Relaxed surfaces of SnScHf2 (P4/mmm)

Miller indices refer to the conventional cell with roughly a = 4.4 Å, c = 4.4 Å. A slab's termination, or an adsorbate's site, needn't be the most stable one. Unless it was free, the lattice is the bulk crystal's, which may come from another functional.

A (001) slab (6 Hf, 3 Sc and 3 Sn atoms), relaxed in r2SCAN with the first 4 atoms held:
12
Lattice="4.3799 0 0 0 4.3799 0 0 0 26.3309" pbc="T T F"
Sn 0 0 12.032
Sc 2.19 2.19 12.032
Hf 2.19 0 14.299
Hf 0 2.19 14.299
Sc 2.19 2.19 7.378
Sn 0 0 7.556
Hf 2.19 0 9.746
Hf 0 2.19 9.746
Sn 0 0 16.594
Sc 2.19 2.19 16.578
Hf 2.19 0 18.794
Hf 0 2.19 18.794

A (111) slab (12 Hf, 6 Sc and 6 Sn atoms), relaxed in r2SCAN:
24
Lattice="6.1941 0 0 3.0971 5.4895 0 0 0 27.7854" pbc="T T F"
Sc 6.194 5.433 7.403
Sn 3.097 5.48 7.421
Hf 1.554 2.702 7.617
Hf 4.64 2.702 7.617
Hf 1.561 1 10.039
Hf 4.633 1 10.039
Sn 6.194 3.748 10.042
Sc 3.097 3.731 10.084
Sn 3.097 1.995 12.607
Sc 6.194 1.976 12.628
Hf 4.648 4.74 12.624
Hf 7.74 4.74 12.624
Sn 6.194 0.247 15.178
Sc 3.097 0.266 15.157
Hf 4.648 2.992 15.162
Hf 7.74 2.992 15.162
Hf 1.536 1.242 17.747
Hf 4.658 1.242 17.747
Sc 3.097 4.001 17.701
Sn 6.194 3.984 17.743
Hf 4.64 5.03 20.168
Hf 7.748 5.03 20.168
Sn 3.097 2.252 20.364
Sc 6.194 2.299 20.383

A (100) slab (8 Hf, 4 Sc and 4 Sn atoms), relaxed in r2SCAN with the first 8 atoms held:
16
Lattice="4.3799 0 0 0 4.5324 0 0 0 30.3297" pbc="T T F"
Sn 0 0 11.88
Hf 2.19 2.266 11.88
Sc 2.19 0 14.07
Hf 0 2.266 14.07
Sn 0 0 16.26
Hf 2.19 2.266 16.26
Sc 2.19 0 18.45
Hf 0 2.266 18.45
Sn 0 0 7.469
Hf 2.19 2.266 7.539
Hf 0 2.266 9.639
Sc 2.19 0 9.686
Sn 0 0 20.655
Hf 2.19 2.266 20.657
Hf 0 2.266 22.689
Sc 2.19 0 22.84

A (113) slab (16 Hf, 8 Sc and 8 Sn atoms), relaxed in r2SCAN with the first 12 atoms held:
32
Lattice="6.1941 0 0 3.0971 10.3377 0 0 0 25.8628" pbc="T T F"
Hf 1.549 1.589 11.574
Hf 4.646 1.589 11.574
Sn 3.097 6.758 11.574
Sc 6.194 6.758 11.574
Sc 3.097 3.974 12.931
Sn 6.194 3.974 12.931
Hf 4.646 9.143 12.931
Hf 7.743 9.143 12.931
Sn 3.097 1.191 14.289
Sc 6.194 1.191 14.289
Hf 4.646 6.36 14.289
Hf 7.743 6.36 14.289
Hf 4.664 9.862 7.722
Hf 7.724 9.862 7.722
Sc 3.097 1.971 8.743
Sn 6.194 2.001 8.819
Hf 4.641 7.193 8.942
Hf 7.748 7.193 8.942
Hf 1.552 4.35 10.239
Hf 4.642 4.35 10.239
Sc 3.097 9.522 10.276
Sn 6.194 9.555 10.263
Hf 1.544 3.576 15.594
Hf 4.65 3.576 15.594
Sn 3.097 8.74 15.7
Sc 6.194 8.702 15.773
Hf 1.528 0.868 16.943
Hf 4.666 0.868 16.943
Sn 6.194 5.912 16.943
Sc 3.097 5.99 17.129
Sn 3.097 3.102 18.254
Sc 6.194 3.318 18.317
